Relaxed structures from a DFT study of these cases:
- trimethoxy(phenyl)silane adsorbed on bare Cu(111)
- the reaction SiPh(OMe)3 → SiPh(OMe)2* + OMe* (SiPh(OMe)3 = trimethoxy(phenyl)silane) on bare Cu(111)
- the reaction SiPh(OMe)3 → C9H13O3Si* + H* (by C-H scission; SiPh(OMe)3 = trimethoxy(phenyl)silane) on bare Cu(111)

They can include metastable forms and reference structures, such as a clean host or a free molecule. Learned potentials proposed many of the starting structures, and made any amorphous part.

A slab (C9Cu108H14O3Si), relaxed in r2SCAN+rVV10 with the first 54 atoms held:
135
Lattice="13.0813 0 0 -6.5407 11.3288 0 0 0 30" pbc="T T F"
Cu 2.907 0 6
Cu 7.267 0 6
Cu 11.628 0 6
Cu 0.727 1.259 6
Cu 5.087 1.259 6
Cu 9.448 1.259 6
Cu -1.454 2.518 6
Cu 2.907 2.518 6
Cu 7.267 2.518 6
Cu 0.727 3.776 6
Cu 5.087 3.776 6
Cu 9.448 3.776 6
Cu -1.454 5.035 6
Cu 2.907 5.035 6
Cu 7.267 5.035 6
Cu -3.634 6.294 6
Cu 0.727 6.294 6
Cu 5.087 6.294 6
Cu -1.454 7.552 6
Cu 2.907 7.552 6
Cu 7.267 7.552 6
Cu -3.634 8.811 6
Cu 0.727 8.811 6
Cu 5.087 8.811 6
Cu -5.814 10.07 6
Cu -1.454 10.07 6
Cu 2.907 10.07 6
Cu 1.454 0 8.056
Cu 5.814 0 8.056
Cu 10.174 0 8.056
Cu -0.727 1.259 8.056
Cu 3.634 1.259 8.056
Cu 7.994 1.259 8.056
Cu 1.454 2.518 8.056
Cu 5.814 2.518 8.056
Cu 10.174 2.518 8.056
Cu -0.727 3.776 8.056
Cu 3.634 3.776 8.056
Cu 7.994 3.776 8.056
Cu -2.907 5.035 8.056
Cu 1.454 5.035 8.056
Cu 5.814 5.035 8.056
Cu -0.727 6.294 8.056
Cu 3.634 6.294 8.056
Cu 7.994 6.294 8.056
Cu -2.907 7.552 8.056
Cu 1.454 7.552 8.056
Cu 5.814 7.552 8.056
Cu -5.087 8.811 8.056
Cu -0.727 8.811 8.056
Cu 3.634 8.811 8.056
Cu -2.907 10.07 8.056
Cu 1.454 10.07 8.056
Cu 5.814 10.07 8.056
Cu 4.354 0.004 10.086
Cu 13.078 0 10.084
Cu 2.179 1.258 10.085
Cu 6.538 1.251 10.097
Cu 10.901 1.265 10.104
Cu -0.006 2.526 10.133
Cu 4.364 2.515 10.087
Cu 8.717 2.513 10.088
Cu -2.173 3.781 10.134
Cu 2.172 3.776 10.104
Cu 6.539 3.763 10.083
Cu -0.009 5.027 10.136
Cu 4.367 5.03 10.089
Cu 8.723 5.043 10.101
Cu 2.182 6.293 10.086
Cu 6.537 6.292 10.086
Cu 4.364 7.55 10.096
Cu 8.724 7.544 10.111
Cu -0.012 7.553 10.103
Cu -2.177 8.802 10.114
Cu 2.188 8.806 10.084
Cu 6.537 8.818 10.085
Cu -4.358 10.064 10.099
Cu 0.001 10.07 10.088
Cu 4.357 10.064 10.087
Cu 2.178 11.32 10.091
Cu -2.184 6.297 10.19
Cu 7.272 0.009 12.142
Cu 0.747 1.219 12.108
Cu 9.426 1.243 12.115
Cu 5.091 1.264 12.14
Cu 2.927 2.492 12.105
Cu 7.251 2.51 12.136
Cu 5.072 3.767 12.133
Cu 9.404 3.754 12.102
Cu 2.929 5.045 12.108
Cu 7.202 5.014 12.103
Cu 0.764 6.317 12.102
Cu 5.072 6.293 12.14
Cu 2.916 7.561 12.135
Cu 7.21 7.562 12.102
Cu -3.64 8.815 12.139
Cu 5.075 8.81 12.137
Cu 0.771 8.854 12.107
Cu -1.437 10.119 12.106
Cu 2.916 10.077 12.135
Cu 7.263 10.06 12.132
Cu -3.628 11.323 12.135
Cu 5.092 11.301 12.105
Cu 11.617 2.474 12.187
Cu 0.769 3.756 12.194
Cu -1.44 5.007 12.217
Cu 9.349 6.278 12.197
Cu -1.395 7.624 12.204
C -3.022 5.292 14.388
C -1.594 5.273 14.399
C -3.741 6.504 14.436
C -0.923 6.535 14.4
C -1.638 7.748 14.444
O 0.839 3.816 14.504
H 9.516 4.356 14.5
H 0.157 6.561 14.527
C -3.048 7.731 14.473
O 11.519 2.478 14.563
H 8.268 6.485 14.594
H -3.596 8.655 14.632
H -1.107 8.679 14.608
H 12.496 0.661 14.837
H 10.724 0.629 14.94
H 2.841 4.024 14.884
H 2.232 2.36 14.995
Si -0.703 3.794 15.034
C 11.616 1.197 15.205
C 2.011 3.405 15.226
H 11.681 1.319 16.288
H 1.854 3.535 16.297
O -0.593 3.802 16.665
H 10.547 3.287 17.244
H -2.119 5.01 17.397
C -1.733 3.991 17.495
H -1.429 3.824 18.527

A slab (C9Cu108H14O3Si), relaxed in r2SCAN+rVV10 with the first 54 atoms held:
135
Lattice="13.0813 0 0 -6.5407 11.3288 0 0 0 30" pbc="T T F"
Cu 2.907 0 6
Cu 7.267 0 6
Cu 11.628 0 6
Cu 0.727 1.259 6
Cu 5.087 1.259 6
Cu 9.448 1.259 6
Cu -1.454 2.518 6
Cu 2.907 2.518 6
Cu 7.267 2.518 6
Cu 0.727 3.776 6
Cu 5.087 3.776 6
Cu 9.448 3.776 6
Cu -1.454 5.035 6
Cu 2.907 5.035 6
Cu 7.267 5.035 6
Cu -3.634 6.294 6
Cu 0.727 6.294 6
Cu 5.087 6.294 6
Cu -1.454 7.552 6
Cu 2.907 7.552 6
Cu 7.267 7.552 6
Cu -3.634 8.811 6
Cu 0.727 8.811 6
Cu 5.087 8.811 6
Cu -5.814 10.07 6
Cu -1.454 10.07 6
Cu 2.907 10.07 6
Cu 1.454 0 8.056
Cu 5.814 0 8.056
Cu 10.174 0 8.056
Cu -0.727 1.259 8.056
Cu 3.634 1.259 8.056
Cu 7.994 1.259 8.056
Cu 1.454 2.518 8.056
Cu 5.814 2.518 8.056
Cu 10.174 2.518 8.056
Cu -0.727 3.776 8.056
Cu 3.634 3.776 8.056
Cu 7.994 3.776 8.056
Cu -2.907 5.035 8.056
Cu 1.454 5.035 8.056
Cu 5.814 5.035 8.056
Cu -0.727 6.294 8.056
Cu 3.634 6.294 8.056
Cu 7.994 6.294 8.056
Cu -2.907 7.552 8.056
Cu 1.454 7.552 8.056
Cu 5.814 7.552 8.056
Cu -5.087 8.811 8.056
Cu -0.727 8.811 8.056
Cu 3.634 8.811 8.056
Cu -2.907 10.07 8.056
Cu 1.454 10.07 8.056
Cu 5.814 10.07 8.056
Cu -0.002 0.002 10.089
Cu 2.189 1.258 10.087
Cu 6.543 1.257 10.103
Cu 10.903 1.271 10.107
Cu -0.003 2.517 10.104
Cu 4.372 2.519 10.098
Cu 8.714 2.527 10.132
Cu 2.189 3.775 10.085
Cu -0.004 5.032 10.106
Cu 4.372 5.03 10.099
Cu 8.714 5.022 10.131
Cu -2.177 6.277 10.108
Cu 2.19 6.29 10.087
Cu 6.543 6.29 10.105
Cu -0.001 7.546 10.089
Cu 4.356 7.561 10.085
Cu 8.716 7.553 10.086
Cu -2.19 8.806 10.087
Cu 2.176 8.807 10.095
Cu 6.53 8.822 10.084
Cu -4.366 10.07 10.097
Cu -0.011 10.054 10.084
Cu 4.352 10.071 10.088
Cu -2.186 11.315 10.084
Cu 2.175 11.325 10.086
Cu -2.181 3.776 10.161
Cu 6.562 3.774 10.154
Cu 0.75 1.243 12.107
Cu 5.051 1.224 12.104
Cu 9.451 1.206 12.101
Cu 2.906 2.511 12.133
Cu 0.758 3.773 12.106
Cu 5.07 3.773 12.145
Cu 2.907 5.035 12.135
Cu -3.629 6.344 12.1
Cu 0.755 6.303 12.107
Cu 5.054 6.321 12.106
Cu -1.444 7.581 12.112
Cu 2.905 7.555 12.139
Cu 7.261 7.608 12.108
Cu -3.634 8.826 12.137
Cu 0.727 8.797 12.137
Cu 5.081 8.814 12.135
Cu 2.906 10.05 12.135
Cu -5.815 10.079 12.137
Cu -1.46 10.061 12.136
Cu -3.637 11.32 12.138
Cu 0.719 11.265 12.104
Cu 5.095 11.298 12.115
Cu 7.238 2.426 12.197
Cu -1.427 2.485 12.186
Cu 9.462 3.774 12.21
Cu -1.421 5.066 12.195
Cu 7.243 5.117 12.2
C 8.407 2.543 14.414
C 9.134 3.771 14.42
C 8.374 4.981 14.426
H 8.948 1.605 14.515
C 7 2.524 14.467
C 6.282 3.735 14.51
C 6.969 4.964 14.477
O -1.461 5.156 14.502
H 8.891 5.932 14.538
H 6.482 1.584 14.612
O 11.586 2.412 14.573
H 6.425 5.89 14.625
H 5.207 3.721 14.663
H -0.118 0.915 14.8
H -0.68 7.011 14.881
H 0.549 2.551 14.965
Si 10.868 3.812 15.041
H 0.483 5.676 14.992
C -0.305 1.911 15.202
C -0.538 5.986 15.225
H -0.443 1.86 16.284
H -0.727 5.912 16.296
O -2.163 3.923 16.67
H 10.436 1.993 17.307
H 9.11 3.176 17.374
C 10.187 3.04 17.511
H 10.443 3.269 18.543

A slab (C9Cu108H14O3Si), relaxed in r2SCAN+rVV10 with the first 54 atoms held:
135
Lattice="13.0813 0 0 -6.5407 11.3288 0 0 0 30" pbc="T T F"
Cu 2.907 0 6
Cu 7.267 0 6
Cu 11.628 0 6
Cu 0.727 1.259 6
Cu 5.087 1.259 6
Cu 9.448 1.259 6
Cu -1.454 2.518 6
Cu 2.907 2.518 6
Cu 7.267 2.518 6
Cu 0.727 3.776 6
Cu 5.087 3.776 6
Cu 9.448 3.776 6
Cu -1.454 5.035 6
Cu 2.907 5.035 6
Cu 7.267 5.035 6
Cu -3.634 6.294 6
Cu 0.727 6.294 6
Cu 5.087 6.294 6
Cu -1.454 7.552 6
Cu 2.907 7.552 6
Cu 7.267 7.552 6
Cu -3.634 8.811 6
Cu 0.727 8.811 6
Cu 5.087 8.811 6
Cu -5.814 10.07 6
Cu -1.454 10.07 6
Cu 2.907 10.07 6
Cu 1.454 0 8.056
Cu 5.814 0 8.056
Cu 10.174 0 8.056
Cu -0.727 1.259 8.056
Cu 3.634 1.259 8.056
Cu 7.994 1.259 8.056
Cu 1.454 2.518 8.056
Cu 5.814 2.518 8.056
Cu 10.174 2.518 8.056
Cu -0.727 3.776 8.056
Cu 3.634 3.776 8.056
Cu 7.994 3.776 8.056
Cu -2.907 5.035 8.056
Cu 1.454 5.035 8.056
Cu 5.814 5.035 8.056
Cu -0.727 6.294 8.056
Cu 3.634 6.294 8.056
Cu 7.994 6.294 8.056
Cu -2.907 7.552 8.056
Cu 1.454 7.552 8.056
Cu 5.814 7.552 8.056
Cu -5.087 8.811 8.056
Cu -0.727 8.811 8.056
Cu 3.634 8.811 8.056
Cu -2.907 10.07 8.056
Cu 1.454 10.07 8.056
Cu 5.814 10.07 8.056
Cu 8.726 0.007 10.11
Cu 2.185 1.257 10.093
Cu 6.545 1.267 10.111
Cu 10.887 1.258 10.116
Cu -0.003 2.514 10.089
Cu 4.36 2.517 10.084
Cu 2.186 3.777 10.087
Cu 6.546 3.764 10.109
Cu -0.011 5.034 10.104
Cu 4.36 5.043 10.083
Cu 8.73 5.014 10.119
Cu -2.176 6.284 10.111
Cu 2.185 6.292 10.086
Cu 6.542 6.293 10.09
Cu -0.003 7.549 10.088
Cu 4.359 7.554 10.096
Cu 8.716 7.553 10.086
Cu -2.19 8.81 10.087
Cu 2.174 8.803 10.084
Cu 6.539 8.812 10.098
Cu -4.363 10.068 10.096
Cu -0.004 10.068 10.091
Cu 4.361 10.065 10.086
Cu -6.537 11.327 10.085
Cu -2.185 11.32 10.085
Cu 8.718 2.513 10.207
Cu 10.892 3.783 10.151
Cu 0.736 1.241 12.114
Cu 5.028 1.243 12.103
Cu -1.426 2.502 12.123
Cu 2.893 2.514 12.131
Cu 0.746 3.777 12.097
Cu 5.028 3.792 12.1
Cu 2.896 5.039 12.133
Cu 7.255 5.055 12.106
Cu -3.635 6.336 12.109
Cu 0.753 6.316 12.106
Cu 5.083 6.293 12.131
Cu 2.915 7.54 12.138
Cu -1.447 7.59 12.108
Cu 7.266 7.554 12.135
Cu -3.633 8.818 12.136
Cu 0.731 8.809 12.127
Cu 5.096 8.794 12.14
Cu 2.923 10.011 12.104
Cu -5.807 10.056 12.138
Cu -1.463 10.073 12.132
Cu -3.646 11.32 12.139
Cu 0.713 11.304 12.108
Cu 5.12 11.283 12.108
Cu 9.481 1.18 12.224
Cu 7.168 2.52 12.22
Cu -1.417 5.078 12.206
Cu 9.474 3.812 12.258
C 8.434 1.016 14.392
C 9.712 1.597 14.418
C 7.272 1.836 14.387
C 7.408 3.236 14.391
C 8.701 3.827 14.426
C 9.868 3.025 14.464
O -1.36 5.195 14.508
H 1.789 11.276 14.544
H 10.575 0.972 14.615
H 6.301 1.388 14.565
H 6.537 3.86 14.555
H 8.773 4.891 14.633
H -1.309 7.226 14.799
O -0.523 2.6 14.944
H 1.34 3.531 14.89
H 0.263 6.409 14.939
H 1.337 1.782 15.171
Si -1.665 3.734 15.174
C -0.801 6.337 15.178
C 0.823 2.714 15.406
H -0.949 6.249 16.254
H 0.847 2.889 16.485
O -1.832 4.047 16.771
H 9.909 2.642 17.518
H 11.624 2.181 17.625
C 10.922 3.017 17.696
H 10.97 3.438 18.7

A slab (C9Cu108H14O3Si), relaxed in r2SCAN+rVV10 with the first 54 atoms held:
135
Lattice="13.0813 0 0 -6.5407 11.3288 0 0 0 30" pbc="T T F"
Cu 2.907 0 6
Cu 7.267 0 6
Cu 11.628 0 6
Cu 0.727 1.259 6
Cu 5.087 1.259 6
Cu 9.448 1.259 6
Cu -1.454 2.518 6
Cu 2.907 2.518 6
Cu 7.267 2.518 6
Cu 0.727 3.776 6
Cu 5.087 3.776 6
Cu 9.448 3.776 6
Cu -1.454 5.035 6
Cu 2.907 5.035 6
Cu 7.267 5.035 6
Cu -3.634 6.294 6
Cu 0.727 6.294 6
Cu 5.087 6.294 6
Cu -1.454 7.552 6
Cu 2.907 7.552 6
Cu 7.267 7.552 6
Cu -3.634 8.811 6
Cu 0.727 8.811 6
Cu 5.087 8.811 6
Cu -5.814 10.07 6
Cu -1.454 10.07 6
Cu 2.907 10.07 6
Cu 1.454 0 8.056
Cu 5.814 0 8.056
Cu 10.174 0 8.056
Cu -0.727 1.259 8.056
Cu 3.634 1.259 8.056
Cu 7.994 1.259 8.056
Cu 1.454 2.518 8.056
Cu 5.814 2.518 8.056
Cu 10.174 2.518 8.056
Cu -0.727 3.776 8.056
Cu 3.634 3.776 8.056
Cu 7.994 3.776 8.056
Cu -2.907 5.035 8.056
Cu 1.454 5.035 8.056
Cu 5.814 5.035 8.056
Cu -0.727 6.294 8.056
Cu 3.634 6.294 8.056
Cu 7.994 6.294 8.056
Cu -2.907 7.552 8.056
Cu 1.454 7.552 8.056
Cu 5.814 7.552 8.056
Cu -5.087 8.811 8.056
Cu -0.727 8.811 8.056
Cu 3.634 8.811 8.056
Cu -2.907 10.07 8.056
Cu 1.454 10.07 8.056
Cu 5.814 10.07 8.056
Cu 4.358 0 10.1
Cu 13.076 0.001 10.096
Cu 2.18 1.258 10.098
Cu 6.539 1.254 10.1
Cu 10.894 1.253 10.091
Cu -0.001 2.514 10.09
Cu 4.362 2.515 10.099
Cu 8.718 2.512 10.092
Cu -2.176 3.784 10.118
Cu 2.186 3.776 10.089
Cu 6.541 3.769 10.093
Cu -0.013 5.036 10.115
Cu 4.364 5.031 10.097
Cu 8.726 5.044 10.121
Cu -2.187 6.282 10.145
Cu 2.185 6.291 10.092
Cu 6.539 6.29 10.091
Cu -4.353 7.542 10.115
Cu 0.003 7.552 10.088
Cu 4.361 7.551 10.099
Cu -2.18 8.813 10.089
Cu 2.182 8.809 10.099
Cu 6.538 8.815 10.089
Cu -4.365 10.074 10.091
Cu -0.001 10.069 10.1
Cu 4.357 10.069 10.099
Cu 2.177 11.324 10.1
Cu 2.905 0.003 12.14
Cu 9.444 1.248 12.139
Cu 0.728 1.25 12.133
Cu 5.087 1.256 12.141
Cu 2.912 2.512 12.136
Cu 7.261 2.509 12.139
Cu 11.629 2.486 12.111
Cu 9.43 3.747 12.116
Cu 0.749 3.759 12.102
Cu 5.083 3.77 12.14
Cu 2.909 5.032 12.133
Cu 7.244 5.023 12.12
Cu 0.743 6.304 12.114
Cu 5.081 6.29 12.136
Cu -1.436 7.581 12.106
Cu 2.91 7.552 12.141
Cu 7.24 7.561 12.102
Cu -3.632 8.835 12.11
Cu 0.735 8.817 12.136
Cu 5.08 8.812 12.136
Cu -1.452 10.078 12.141
Cu 2.905 10.068 12.141
Cu 7.264 10.071 12.13
Cu 0.726 11.326 12.144
Cu 5.084 11.32 12.14
Cu -1.444 5.02 12.218
Cu 9.435 6.299 12.221
O -1.468 4.945 14.454
O -3.633 6.351 14.456
H 0.542 4.494 14.639
H 7.475 6.933 14.592
H -0.63 7.78 14.659
H -0.574 3.12 14.862
H -4.415 8.221 14.923
C -0.411 4.179 15.072
C 8.428 7.166 15.073
H 9.662 2.966 15.366
H 8.2 3.956 15.548
Si -2.496 5.728 15.482
C -0.779 7.906 15.731
H 0.525 9.605 15.815
C 9.098 3.597 16.06
H 8.355 6.948 16.142
H -0.391 4.346 16.152
C -1.622 7.033 16.432
C -0.119 8.94 16.38
O 9.894 4.694 16.524
H 8.808 3.008 16.928
C -0.292 9.112 17.749
C -1.783 7.221 17.81
H 0.223 9.915 18.262
H -2.427 6.552 18.37
C -1.12 8.253 18.462
H -1.248 8.388 19.53

A slab (C9Cu108H14O3Si), relaxed in r2SCAN+rVV10 with the first 54 atoms held:
135
Lattice="13.0813 0 0 -6.5407 11.3288 0 0 0 30" pbc="T T F"
Cu 2.907 0 6
Cu 7.267 0 6
Cu 11.628 0 6
Cu 0.727 1.259 6
Cu 5.087 1.259 6
Cu 9.448 1.259 6
Cu -1.454 2.518 6
Cu 2.907 2.518 6
Cu 7.267 2.518 6
Cu 0.727 3.776 6
Cu 5.087 3.776 6
Cu 9.448 3.776 6
Cu -1.454 5.035 6
Cu 2.907 5.035 6
Cu 7.267 5.035 6
Cu -3.634 6.294 6
Cu 0.727 6.294 6
Cu 5.087 6.294 6
Cu -1.454 7.552 6
Cu 2.907 7.552 6
Cu 7.267 7.552 6
Cu -3.634 8.811 6
Cu 0.727 8.811 6
Cu 5.087 8.811 6
Cu -5.814 10.07 6
Cu -1.454 10.07 6
Cu 2.907 10.07 6
Cu 1.454 0 8.056
Cu 5.814 0 8.056
Cu 10.174 0 8.056
Cu -0.727 1.259 8.056
Cu 3.634 1.259 8.056
Cu 7.994 1.259 8.056
Cu 1.454 2.518 8.056
Cu 5.814 2.518 8.056
Cu 10.174 2.518 8.056
Cu -0.727 3.776 8.056
Cu 3.634 3.776 8.056
Cu 7.994 3.776 8.056
Cu -2.907 5.035 8.056
Cu 1.454 5.035 8.056
Cu 5.814 5.035 8.056
Cu -0.727 6.294 8.056
Cu 3.634 6.294 8.056
Cu 7.994 6.294 8.056
Cu -2.907 7.552 8.056
Cu 1.454 7.552 8.056
Cu 5.814 7.552 8.056
Cu -5.087 8.811 8.056
Cu -0.727 8.811 8.056
Cu 3.634 8.811 8.056
Cu -2.907 10.07 8.056
Cu 1.454 10.07 8.056
Cu 5.814 10.07 8.056
Cu 13.08 0 10.099
Cu 2.18 1.26 10.099
Cu 6.537 1.25 10.089
Cu 10.9 1.256 10.093
Cu 0 2.516 10.092
Cu 4.36 2.515 10.098
Cu 8.728 2.525 10.114
Cu 2.186 3.776 10.091
Cu 6.538 3.774 10.089
Cu 10.895 3.782 10.143
Cu -0.01 5.032 10.111
Cu 4.363 5.035 10.096
Cu 8.727 5.027 10.126
Cu -2.181 6.282 10.125
Cu 2.186 6.292 10.09
Cu 6.539 6.298 10.091
Cu 8.72 7.549 10.1
Cu 0.002 7.553 10.088
Cu 4.361 7.553 10.098
Cu -2.184 8.813 10.088
Cu 2.18 8.809 10.099
Cu 6.538 8.815 10.096
Cu -4.365 10.074 10.094
Cu -0.003 10.066 10.097
Cu 4.358 10.069 10.099
Cu -2.183 11.326 10.098
Cu 2.176 11.323 10.093
Cu 2.905 0 12.138
Cu 9.449 1.233 12.116
Cu 0.732 1.251 12.14
Cu 5.081 1.252 12.137
Cu 2.91 2.514 12.139
Cu 7.242 2.502 12.102
Cu 11.644 2.487 12.12
Cu 0.746 3.761 12.113
Cu 5.078 3.773 12.134
Cu 2.909 5.033 12.132
Cu 7.236 5.04 12.11
Cu 0.746 6.308 12.106
Cu 5.079 6.295 12.139
Cu -1.445 7.575 12.107
Cu 2.91 7.553 12.137
Cu 7.254 7.559 12.129
Cu -3.636 8.826 12.118
Cu 0.728 8.814 12.138
Cu 5.084 8.811 12.138
Cu -1.454 10.074 12.137
Cu 2.904 10.063 12.14
Cu 7.266 10.069 12.138
Cu 0.724 11.323 12.134
Cu 5.088 11.318 12.139
Cu 9.434 3.765 12.214
Cu -1.435 5.038 12.205
Cu 9.433 6.315 12.152
O 9.396 3.785 14.498
H 8.002 2.285 14.609
O -1.382 4.973 14.55
H 0.031 6.486 14.694
H -2.334 7.951 14.784
H 7.355 3.917 14.912
H 0.631 4.83 14.936
O 9.397 6.37 14.941
C 8.198 3.245 15.09
C -0.192 5.515 15.146
H -4.025 8.38 15.096
Si -2.866 4.995 15.249
C -3.235 7.668 15.339
H 8.344 3.095 16.162
H -0.315 5.628 16.225
H -3.029 7.698 16.413
H -1.169 3.221 16.887
C 10.334 4.682 17.067
C -1.84 3.738 17.567
H 8.747 6.037 17.6
C 9.472 5.318 17.968
C -1.788 3.45 18.924
H -1.079 2.719 19.295
C 9.521 5.031 19.326
C 10.435 4.098 19.805
H 8.847 5.531 20.011
H 10.475 3.874 20.864

A slab (C9Cu108H14O3Si), relaxed in r2SCAN+rVV10 with the first 54 atoms held:
135
Lattice="13.0813 0 0 -6.5407 11.3288 0 0 0 30" pbc="T T F"
Cu 2.907 0 6
Cu 7.267 0 6
Cu 11.628 0 6
Cu 0.727 1.259 6
Cu 5.087 1.259 6
Cu 9.448 1.259 6
Cu -1.454 2.518 6
Cu 2.907 2.518 6
Cu 7.267 2.518 6
Cu 0.727 3.776 6
Cu 5.087 3.776 6
Cu 9.448 3.776 6
Cu -1.454 5.035 6
Cu 2.907 5.035 6
Cu 7.267 5.035 6
Cu -3.634 6.294 6
Cu 0.727 6.294 6
Cu 5.087 6.294 6
Cu -1.454 7.552 6
Cu 2.907 7.552 6
Cu 7.267 7.552 6
Cu -3.634 8.811 6
Cu 0.727 8.811 6
Cu 5.087 8.811 6
Cu -5.814 10.07 6
Cu -1.454 10.07 6
Cu 2.907 10.07 6
Cu 1.454 0 8.056
Cu 5.814 0 8.056
Cu 10.174 0 8.056
Cu -0.727 1.259 8.056
Cu 3.634 1.259 8.056
Cu 7.994 1.259 8.056
Cu 1.454 2.518 8.056
Cu 5.814 2.518 8.056
Cu 10.174 2.518 8.056
Cu -0.727 3.776 8.056
Cu 3.634 3.776 8.056
Cu 7.994 3.776 8.056
Cu -2.907 5.035 8.056
Cu 1.454 5.035 8.056
Cu 5.814 5.035 8.056
Cu -0.727 6.294 8.056
Cu 3.634 6.294 8.056
Cu 7.994 6.294 8.056
Cu -2.907 7.552 8.056
Cu 1.454 7.552 8.056
Cu 5.814 7.552 8.056
Cu -5.087 8.811 8.056
Cu -0.727 8.811 8.056
Cu 3.634 8.811 8.056
Cu -2.907 10.07 8.056
Cu 1.454 10.07 8.056
Cu 5.814 10.07 8.056
Cu 4.362 0.003 10.092
Cu 13.069 0.003 10.115
Cu 2.176 1.258 10.093
Cu 6.543 1.26 10.094
Cu 10.9 1.258 10.109
Cu -0.003 2.526 10.147
Cu 4.371 2.52 10.087
Cu 8.728 2.523 10.086
Cu -2.166 3.778 10.111
Cu 2.176 3.779 10.109
Cu 6.557 3.778 10.093
Cu -0.005 5.032 10.144
Cu 4.355 5.032 10.115
Cu 8.727 5.028 10.094
Cu -2.178 6.285 10.113
Cu 2.174 6.281 10.109
Cu 6.549 6.293 10.088
Cu 0.004 7.541 10.115
Cu 4.36 7.542 10.086
Cu -4.36 7.555 10.09
Cu -2.188 8.82 10.083
Cu 2.169 8.802 10.083
Cu 6.538 8.809 10.094
Cu -4.366 10.075 10.094
Cu -0.008 10.072 10.089
Cu 4.354 10.064 10.096
Cu 2.175 11.325 10.091
Cu 7.252 0.001 12.136
Cu 0.758 1.228 12.146
Cu 9.402 1.24 12.112
Cu 5.097 1.252 12.137
Cu 2.95 2.479 12.1
Cu 7.261 2.513 12.131
Cu 5.118 3.763 12.128
Cu 7.272 5.038 12.132
Cu 5.119 6.302 12.131
Cu 9.416 6.313 12.12
Cu -1.478 7.594 12.111
Cu 2.932 7.593 12.102
Cu 7.267 7.554 12.138
Cu -3.64 8.816 12.131
Cu 0.717 8.848 12.132
Cu 5.093 8.793 12.125
Cu -1.46 10.079 12.136
Cu 2.882 10.061 12.116
Cu 7.271 10.053 12.13
Cu -3.623 11.312 12.13
Cu 5.059 11.28 12.143
Cu 11.6 2.487 12.181
Cu 0.723 3.716 12.176
Cu 9.432 3.766 12.153
Cu 3.007 5.036 12.159
Cu -1.485 5.06 12.196
Cu 0.69 6.397 12.177
O 1.498 5.102 13.464
Si 10.424 3.611 14.231
O -1.632 4.919 14.51
C 11.524 2.125 14.613
H 9.874 0.726 14.66
C 10.954 0.839 14.721
H 0.296 3.212 14.728
H -2.94 6.532 14.748
C -0.162 2.232 14.764
H 7.325 3.469 14.778
C 1.705 5.282 14.861
C 0.632 1.106 14.994
H 2.222 6.23 15.039
H 4.738 10.067 15.045
C 5.203 11.042 14.953
H 1.704 1.217 15.113
H 7.933 5.11 15.069
C 6.587 11.175 15.082
C -2.055 6.084 15.219
H -1.244 6.813 15.176
H 2.32 4.467 15.255
H -5.88 10.299 15.253
O 9.297 3.565 15.423
C 7.974 4.074 15.423
H 0.743 5.294 15.38
H -2.281 5.831 16.257
H 7.603 4.027 16.447
